Relaxed surfaces of Mg5Pd3 (I4/mcm)

Miller indices refer to the conventional cell with roughly a = 10.3 Å, c = 5.4 Å. A slab's termination, or an adsorbate's site, needn't be the most stable one. Unless it was free, the lattice is the bulk crystal's, which may come from another functional.

A (321) slab (50 Mg and 30 Pd atoms), relaxed in r2SCAN+rVV10 with the first 30 atoms held:
80
Lattice="7.7108 0 0 3.1118 14.4403 0 0 0 25.9709" pbc="T T F"
Pd 4.719 5.772 10.894
Mg 3.997 8.743 10.897
Mg 5.836 2.927 10.965
Mg 9.742 11.131 10.992
Mg 2.016 6.139 11.107
Pd 3.572 13.359 11.107
Pd 3.395 1.697 11.296
Pd 7.427 12.743 12.17
Pd 7.251 1.081 12.359
Mg 8.807 8.302 12.359
Mg 1.081 3.31 12.474
Mg 4.986 11.513 12.501
Mg 6.826 5.698 12.569
Pd 6.104 8.669 12.572
Mg 2 0.127 12.982
Mg 3.871 4.198 12.989
Pd 2.879 10.097 13.399
Mg 9.868 13.068 13.401
Mg 4.791 1.016 13.497
Mg 3.997 7.253 13.47
Pd 6.331 3.244 13.612
Mg 7.887 10.464 13.612
Pd 1.556 6.023 13.801
Pd 2.476 2.629 14.675
Pd 5.411 5.407 14.864
Mg 6.967 12.627 14.864
Mg 7.746 1.399 15.006
Mg 6.952 7.635 14.979
Mg 4.986 10.023 15.074
Pd 4.264 12.994 15.077
Pd 6.363 6.783 7.388
Mg 8.018 13.833 7.437
Pd 3.242 4.42 7.468
Mg 1.071 2.808 7.571
Mg 7.803 9.092 7.556
Mg 5.918 11.643 7.642
Pd 2.175 0.107 7.792
Mg 2.956 10.048 8.013
Mg 8.772 5.976 8.06
Mg 5.833 4.376 8.32
Mg 3.967 1.889 8.367
Pd 6.574 1.553 8.541
Mg 3.868 6.854 8.492
Pd 5.386 9.052 8.487
Mg 3.079 13.227 8.463
Pd 8.498 11.542 8.623
Pd 9.308 8.387 9.619
Pd 4.473 11.223 9.786
Mg 2.981 3.917 9.937
Pd 7.969 4.199 9.957
Mg 6.796 7.201 9.97
Mg 6.025 13.469 10.045
Mg 0.989 1.369 10.097
Mg 6.931 10.268 10.458
Mg 8.817 14.345 10.522
Mg 7.877 4.421 15.449
Mg 2.052 8.497 15.513
Mg 4.882 2.956 15.874
Mg 2.958 5.297 15.926
Pd 5.613 0.127 16.014
Mg 2.89 0.408 16.034
Mg 9.898 11.564 16.001
Pd 4.51 7.543 16.185
Pd 7.385 10.379 16.351
Pd 8.196 7.224 17.348
Pd 7.008 2.772 17.43
Mg 5.904 5.539 17.508
Pd 3.597 9.714 17.484
Mg 5.115 11.911 17.479
Mg 1.904 2.436 17.604
Mg 3.15 14.39 17.651
Mg 7.922 12.789 17.911
Mg 6.027 8.718 17.957
Pd 3.696 4.219 18.179
Mg 3.065 7.123 18.329
Mg 4.8 1.518 18.4
Mg 8.891 9.674 18.415
Mg 8.675 4.933 18.534
Pd 5.741 14.346 18.503
Pd 2.62 11.983 18.583

A (411) slab (50 Mg and 30 Pd atoms), relaxed in r2SCAN+rVV10 with the first 24 atoms held:
80
Lattice="10.7794 0 0 0.9101 11.5008 0 0 0 24.6384" pbc="T T F"
Pd 9.261 8.644 10.462
Mg 1.442 5.056 10.632
Pd 1.897 10.806 10.632
Mg 6.289 9.31 10.729
Mg 5.401 2.191 11.659
Pd 9.792 0.695 11.757
Mg 10.247 6.445 11.757
Pd 2.429 2.857 11.927
Mg 8.285 11.022 12.116
Mg 3.567 9.356 12.201
Mg 7.514 4.706 12.262
Pd 2.059 7.127 12.309
Pd 5.682 7.153 12.33
Mg 4.175 4.924 12.438
Mg 11.007 9.574 12.377
Mg 10.236 3.257 12.523
Pd 5.313 11.423 12.711
Pd 7.819 2.084 12.882
Mg 8.274 7.835 12.882
Mg 1.431 0.588 12.979
Mg 1.453 4.97 13.909
Pd 5.845 3.474 14.007
Mg 6.3 9.224 14.007
Pd 9.261 5.636 14.177
Mg 8.12 0.308 7.129
Pd 7.761 6.428 7.337
Mg 3.024 8.196 7.287
Mg 0.928 3.727 7.737
Mg 5.185 5.492 7.674
Mg 5.407 10.714 7.731
Mg 8.164 3.929 7.827
Pd 10.965 9.123 7.754
Mg 1.929 11.195 7.899
Mg 8.228 8.972 8
Pd 2.807 1.619 8.077
Pd 9.858 1.859 8.18
Pd 5.741 8.023 8.223
Mg 5.579 2.005 8.292
Pd 2.352 5.921 8.37
Mg 10.269 6.537 8.38
Pd 7.543 11.291 9.338
Pd 3.813 9.487 9.385
Mg 3.58 3.673 9.505
Mg 10.246 10.898 9.553
Pd 6.19 4.163 9.841
Mg 7.477 6.558 9.92
Mg 1.381 8.251 9.911
Pd 9.676 4.351 9.992
Mg 0.758 1.958 10.11
Mg 8.092 2.131 10.214
Mg 4.145 6.904 10.166
Mg 3.396 0.466 10.33
Mg 3.435 2.313 14.309
Mg 9.519 0.649 14.425
Mg 6.074 0.821 14.529
Mg 3.597 7.376 14.473
Pd 8.845 9.928 14.647
Mg 6.361 6.029 14.727
Mg 11.044 7.722 14.719
Pd 1.552 10.117 14.798
Mg 8.275 3.382 15.086
Mg 4.162 10.607 15.134
Pd 10.978 2.989 15.3
Pd 3.928 4.793 15.254
Mg 1.252 0.774 16.346
Mg 8.252 7.743 16.259
Pd 5.39 8.359 16.269
Pd 2.001 6.256 16.415
Pd 7.753 0.92 16.458
Pd 4.024 1.16 16.562
Mg 10.293 5.308 16.639
Mg 5.813 3.085 16.74
Mg 10.357 10.351 16.811
Mg 2.334 3.566 16.907
Pd 7.556 5.157 16.884
Mg 6.814 10.553 16.902
Mg 2.557 8.788 16.965
Pd 10.76 7.852 17.301
Mg 4.718 6.084 17.351
Mg 9.491 2.471 17.51

A (101) slab (30 Mg and 18 Pd atoms), relaxed in r2SCAN+rVV10:
48
Lattice="7.7108 0 0 0.9198 7.6557 0 0 0 27.7664" pbc="T T F"
Mg 1.888 4.515 7.182
Mg 6.3 6.078 7.634
Pd 2.301 2.08 7.916
Mg 4.661 3.211 7.97
Mg 1.705 7.509 8.031
Pd 5.981 0.889 8.279
Pd 3.684 5.629 8.7
Mg 7.574 2.906 8.803
Pd 0.678 5.434 9.374
Mg 3.704 0.38 9.547
Mg 2.614 3.524 10.209
Pd 1.278 1.178 10.27
Mg 5.822 5.099 10.251
Mg 6.523 0.069 10.667
Pd 5.192 2.426 10.658
Mg 2.661 6.281 11.188
Mg 7.642 2.93 11.882
Pd 5.2 6.867 12.31
Mg 2.911 1.534 12.5
Mg 4.658 4.221 12.609
Pd 0.461 0.414 12.707
Mg 7.659 5.735 12.888
Pd 1.982 4.016 13.328
Mg 5.672 1.207 13.54
Mg 2.959 6.449 14.227
Pd 6.649 3.64 14.438
Mg 0.971 1.92 14.878
Pd 8.17 7.242 15.059
Mg 3.973 3.435 15.158
Mg 5.72 6.122 15.266
Pd 3.431 0.789 15.456
Mg 0.989 4.726 15.885
Mg 5.969 1.375 16.578
Pd 3.438 5.23 17.108
Mg 2.108 7.587 17.099
Mg 2.808 2.557 17.515
Pd 7.353 6.478 17.496
Mg 6.016 4.132 17.558
Mg 4.926 7.275 18.22
Pd 7.953 2.222 18.392
Mg 1.056 4.75 18.963
Pd 4.946 2.027 19.066
Pd 2.649 6.766 19.487
Mg 6.926 0.147 19.736
Mg 3.97 4.445 19.796
Pd 6.329 5.576 19.85
Mg 2.331 1.577 20.132
Mg 6.742 3.141 20.585

A (211) slab (30 Mg and 18 Pd atoms), relaxed in r2SCAN+rVV10:
48
Lattice="7.7108 0 0 -2.7594 10.4202 0 0 0 24.2923" pbc="T T F"
Mg 5.282 3.839 7.309
Mg 0.119 8.529 7.539
Mg 4.838 0.505 7.65
Pd -0.693 5.781 7.721
Mg 4.426 7.059 7.691
Pd 2.145 0.999 8.224
Mg 0.962 3.627 8.24
Mg 4.908 10.009 8.668
Pd 3.261 5.006 8.83
Pd 6.511 2.169 9.019
Pd 2.449 8.731 8.985
Pd -1.425 7.717 9.454
Mg 3.879 2.4 9.573
Mg 1.06 6.495 9.751
Mg 5.846 5.012 9.945
Mg 0.112 9.882 10.274
Mg 3.856 7.32 10.711
Mg 0.88 1.787 10.754
Mg 5.708 0.262 10.927
Mg 2.803 4.247 11.273
Pd -2.353 9.482 11.287
Pd 0.093 4.833 11.787
Mg -0.839 7.403 12.13
Pd 1.671 8.616 12.062
Pd 3.28 1.804 12.231
Mg 5.79 3.017 12.162
Pd 4.858 5.588 12.505
Pd 7.304 0.938 13.006
Mg 2.149 6.174 13.019
Mg -0.756 10.158 13.365
Mg 4.071 8.633 13.538
Mg 1.095 3.1 13.582
Mg 4.839 0.538 14.018
Mg -0.894 5.408 14.347
Mg 3.892 3.926 14.542
Mg 1.073 8.02 14.719
Pd 6.377 2.703 14.838
Pd 2.502 1.689 15.307
Pd -1.56 8.251 15.273
Pd 1.69 5.414 15.462
Mg 0.044 0.412 15.625
Mg 3.989 6.793 16.052
Pd 2.806 9.421 16.068
Mg 0.525 3.362 16.601
Pd 5.645 4.64 16.571
Mg 0.113 9.915 16.642
Mg 4.832 1.892 16.754
Mg -0.331 6.581 16.983

A (211) slab (30 Mg and 18 Pd atoms), relaxed in r2SCAN+rVV10 with the first 18 atoms held:
48
Lattice="7.7108 0 0 -2.7594 10.4202 0 0 0 25.175" pbc="T T F"
Mg 2 6.261 10.631
Mg 5.71 3.789 11.073
Mg 4.791 7 11.344
Mg 0.035 8.557 11.298
Mg 4.775 0.714 11.72
Pd -0.46 5.924 11.72
Pd 2.072 1.02 12.014
Mg 4.917 9.849 12.545
Mg 0.955 3.798 12.63
Pd 3.395 5.071 12.603
Pd 2.476 8.576 12.572
Pd 6.558 2.207 13.161
Mg 3.855 2.513 13.455
Pd -1.38 7.723 13.455
Mg 1.081 6.647 13.831
Mg 5.836 5.091 13.877
Mg 0.161 9.858 14.102
Mg 3.871 7.386 14.544
Mg 3.781 2.734 7.268
Mg 6.669 3.4 7.945
Mg 1.862 5.073 7.906
Pd 1.454 2.343 8.185
Mg 3.974 7.269 8.239
Pd 1.251 7.854 8.727
Pd 4.488 4.772 8.87
Mg 2.827 0.126 9.003
Mg -0.949 6.423 9.107
Pd 5.055 1.752 9.326
Pd -2.089 9.046 9.786
Mg 3.005 9.468 9.76
Pd 0.436 4.142 9.921
Mg -0.023 1.426 10.274
Mg 2.883 3.079 10.374
Mg 5.747 0.148 14.801
Mg 0.943 1.801 14.901
Pd -2.275 9.505 15.254
Mg 2.866 4.179 15.414
Pd 0.25 4.601 15.389
Pd 3.576 1.475 15.849
Mg -0.89 7.225 16.068
Mg 5.803 3.101 16.172
Pd 1.383 8.875 16.305
Pd 4.62 5.793 16.448
Mg 1.897 6.378 16.936
Pd 7.177 0.883 16.99
Mg -0.798 10.247 17.23
Mg 4.009 8.574 17.269
Mg 4.849 0.493 17.907

A (112) slab (50 Mg and 30 Pd atoms), relaxed in r2SCAN+rVV10:
80
Lattice="7.7108 0 0 0 14.4726 0 0 0 26.8163" pbc="T T F"
Pd 0.909 14.444 7.351
Mg 5.953 1.165 7.697
Pd 3.893 13.883 7.77
Mg 5.391 6.158 7.964
Mg 3.643 11.257 8.011
Mg 6.688 12.574 7.968
Mg 6.795 9.33 8.07
Mg 3.876 3.506 8.242
Pd 6.472 3.722 8.643
Mg 0.97 5.236 8.695
Mg 0.947 2.157 8.847
Mg 1.9 8.317 9.123
Pd 0.933 10.9 9.141
Mg 1.915 13.395 9.439
Pd 7.173 7.227 9.512
Pd 7.251 0.03 9.67
Pd 3.307 1.265 9.764
Pd 3.29 6.049 9.782
Pd 5.699 10.889 9.9
Mg 4.743 8.297 10.21
Mg 4.768 13.486 10.236
Mg 5.746 2.128 10.658
Mg 5.725 5.132 10.741
Mg 3.093 10.835 10.755
Mg 2.853 3.64 10.871
Mg 7.655 9.383 11.243
Mg 7.612 12.293 11.341
Pd 0.152 3.632 11.43
Mg 1.04 6.234 11.58
Mg 1.076 1.04 11.709
Pd 2.507 8.465 11.936
Pd 6.317 7.263 12.141
Pd 2.474 13.206 12.145
Pd 6.318 0.01 12.165
Mg 3.821 1.015 12.697
Mg 3.779 6.256 12.756
Pd 4.715 3.642 12.928
Mg 4.88 9.353 13.079
Mg 4.914 12.319 13.069
Mg 2.015 10.788 13.313
Mg 2.017 3.684 13.503
Mg 6.829 2.153 13.747
Mg 6.863 5.119 13.737
Pd 7.028 10.831 13.889
Mg 0.253 8.217 14.06
Mg 0.21 13.458 14.119
Pd 1.558 1.267 14.672
Pd 5.426 7.21 14.675
Pd 5.425 14.463 14.652
Pd 1.525 6.007 14.88
Mg 2.955 13.433 15.107
Mg 2.991 8.238 15.236
Pd 3.879 10.84 15.386
Mg 4.13 2.18 15.476
Mg 4.088 5.09 15.573
Mg 1.178 10.833 15.946
Mg 0.938 3.637 16.062
Mg 6.018 9.341 16.075
Mg 5.996 12.345 16.159
Mg 6.975 0.987 16.58
Mg 6.999 6.175 16.607
Pd 6.044 3.584 16.917
Pd 0.741 8.424 17.035
Pd 0.725 13.207 17.052
Pd 4.491 14.442 17.146
Pd 4.57 7.246 17.304
Mg 2.116 1.077 17.377
Pd 3.099 3.572 17.675
Mg 2.131 6.155 17.693
Mg 3.084 12.315 17.97
Mg 3.061 9.236 18.122
Pd 5.27 10.751 18.173
Mg 0.155 10.967 18.575
Mg 4.947 5.143 18.746
Mg 5.054 1.899 18.848
Mg 0.389 3.216 18.805
Mg 6.351 8.315 18.852
Pd 0.139 0.589 19.046
Mg 5.79 13.307 19.119
Pd 3.123 0.029 19.465

A (312) slab (50 Mg and 30 Pd atoms), relaxed in r2SCAN+rVV10:
80
Lattice="7.7108 0 0 -3.6792 17.5897 0 0 0 24.657" pbc="T T F"
Mg 4.446 1.295 6.995
Mg 5.266 4.683 7.266
Mg 7.493 0.169 7.78
Pd 1.779 1.948 7.901
Pd -0.792 6.583 8.02
Mg 0.811 4.423 8.199
Mg -2.626 12.942 8.231
Pd -2.259 15.518 8.206
Mg 4.343 7.766 8.271
Pd 1.343 16.702 8.253
Mg 0.021 9.345 8.405
Pd 6.454 2.596 8.479
Mg 0.099 14.349 8.512
Pd 3.234 5.521 8.992
Mg 2.048 11.609 8.961
Mg 3.86 2.879 9.239
Mg 2.995 14.932 9.279
Mg -0.91 17.549 9.386
Pd -0.627 11.977 9.623
Mg 4.885 10.363 9.825
Pd 2.391 9.17 9.882
Mg 5.838 5.318 10.099
Mg 1.041 6.836 10.146
Pd -1.447 8.061 10.131
Mg 5.626 0.582 10.304
Pd -3.318 16.949 10.258
Mg 0.742 2.178 10.365
Pd 3.836 12.766 10.667
Mg -1.885 14.657 10.786
Pd 0.623 15.863 10.962
Mg 2.806 4.359 11.271
Mg 3.822 7.432 11.279
Mg 0.146 10.006 11.345
Mg 1.184 13.151 11.264
Pd 3.289 1.783 11.722
Pd 0.115 4.774 11.871
Mg 5.756 3.007 12.024
Mg 2.942 10.653 12.206
Pd 5.368 9.421 12.284
Mg 3.069 15.674 12.293
Pd 7.294 0.794 12.373
Mg -1.797 12.131 12.364
Mg -1.67 17.152 12.451
Mg -0.804 7.208 12.633
Pd 4.836 5.441 12.786
Pd 1.662 8.432 12.935
Mg 4.806 0.209 13.312
Mg 1.129 2.783 13.378
Mg 2.145 5.856 13.386
Mg 0.088 14.654 13.393
Pd 0.649 11.941 13.695
Mg 3.157 13.148 13.871
Pd -2.564 15.039 13.99
Mg 4.209 8.037 14.292
Mg -0.674 9.634 14.353
Pd 4.59 10.856 14.399
Pd 6.399 2.154 14.526
Mg 3.91 3.379 14.511
Mg -0.887 4.898 14.558
Pd 2.561 1.045 14.775
Mg -3.612 17.442 14.832
Pd 1.899 15.828 15.034
Mg 2.182 10.256 15.271
Mg 1.092 7.336 15.418
Mg -1.723 12.873 15.378
Pd 1.717 4.694 15.665
Mg -0.776 16.196 15.696
Mg 1.173 13.456 16.145
Pd -1.502 7.619 16.178
Mg 4.93 0.871 16.252
Mg 0.608 2.449 16.386
Pd -0.07 11.103 16.405
Mg 3.898 14.863 16.427
Mg 4.141 5.793 16.458
Pd 3.531 12.287 16.451
Pd 5.743 3.633 16.637
Pd 3.172 8.267 16.756
Mg 5.169 10.046 16.877
Mg -0.315 5.533 17.391
Mg 0.505 8.921 17.662

A (312) slab (50 Mg and 30 Pd atoms), relaxed in r2SCAN+rVV10 with the first 28 atoms held:
80
Lattice="7.7108 0 0 -3.6792 17.5897 0 0 0 24.9131" pbc="T T F"
Pd 3.395 1.721 10.73
Pd 0.233 4.639 10.749
Mg 5.836 2.975 10.956
Mg 2.951 10.634 11.273
Mg 3.077 15.636 11.323
Pd 7.251 0.71 11.428
Pd 5.411 9.505 11.428
Mg -1.805 12.169 11.534
Mg -1.679 17.171 11.584
Mg -0.885 7.241 11.901
Pd 4.719 5.577 12.108
Pd 1.556 8.494 12.126
Mg 4.791 0.165 12.429
Mg 1.081 2.676 12.484
Mg 2.016 5.818 12.457
Mg 0.176 14.613 12.457
Pd 0.636 11.936 12.787
Pd -2.527 14.854 12.806
Mg 3.077 13.19 13.012
Mg 3.871 3.259 13.329
Mg 3.997 8.262 13.379
Pd 6.331 2.131 13.485
Pd 4.492 10.925 13.485
Mg -0.885 4.794 13.591
Mg -0.759 9.797 13.64
Mg -3.644 17.456 13.957
Pd 2.476 1.12 14.183
Pd 1.959 15.792 14.164
Pd -0.52 6.731 7.306
Mg 4.532 7.897 7.384
Mg 0.183 9.355 7.567
Mg 0.909 4.562 7.931
Mg 3.898 3.053 8.053
Mg 2.182 11.654 8.2
Pd 3.148 5.876 8.36
Pd 6.496 3.1 8.477
Mg 2.704 15.006 8.49
Mg -0.807 17.45 8.566
Pd -0.508 11.974 8.796
Pd 2.579 9.171 8.868
Mg 4.961 10.608 8.98
Mg 5.795 0.525 9.16
Mg 5.746 5.526 9.241
Pd -1.443 8.195 9.295
Pd -3.203 16.776 9.334
Mg 0.922 1.959 9.522
Mg 1.017 7.067 9.561
Mg -1.674 14.543 9.552
Pd 3.794 13.044 10.009
Pd 0.648 16.017 10.199
Mg 2.967 4.299 10.406
Mg 1.152 13.183 10.366
Mg 3.825 7.535 10.492
Mg 0.163 10.085 10.497
Mg 2.029 10.345 14.416
Mg -1.633 12.896 14.421
Mg 1.04 7.248 14.547
Mg -0.775 16.131 14.507
Pd 1.544 4.414 14.714
Pd 6.109 7.387 14.904
Mg 4.949 0.882 15.391
Mg 3.866 5.888 15.361
Mg 1.175 13.364 15.352
Pd 5.395 3.655 15.579
Pd 3.635 12.236 15.618
Mg 4.157 14.905 15.672
Mg 0.076 2.316 15.753
Mg 4.942 9.823 15.933
Pd -0.387 11.259 16.045
Pd 2.7 8.456 16.117
Mg 2.999 2.98 16.347
Mg -0.512 5.424 16.423
Pd 3.407 17.33 16.436
Pd -0.956 14.554 16.553
Mg 0.01 8.776 16.713
Mg -1.706 17.377 16.86
Mg 1.283 15.868 16.982
Mg 2.009 11.076 17.346
Mg -2.34 12.534 17.529
Pd 2.712 13.7 17.607
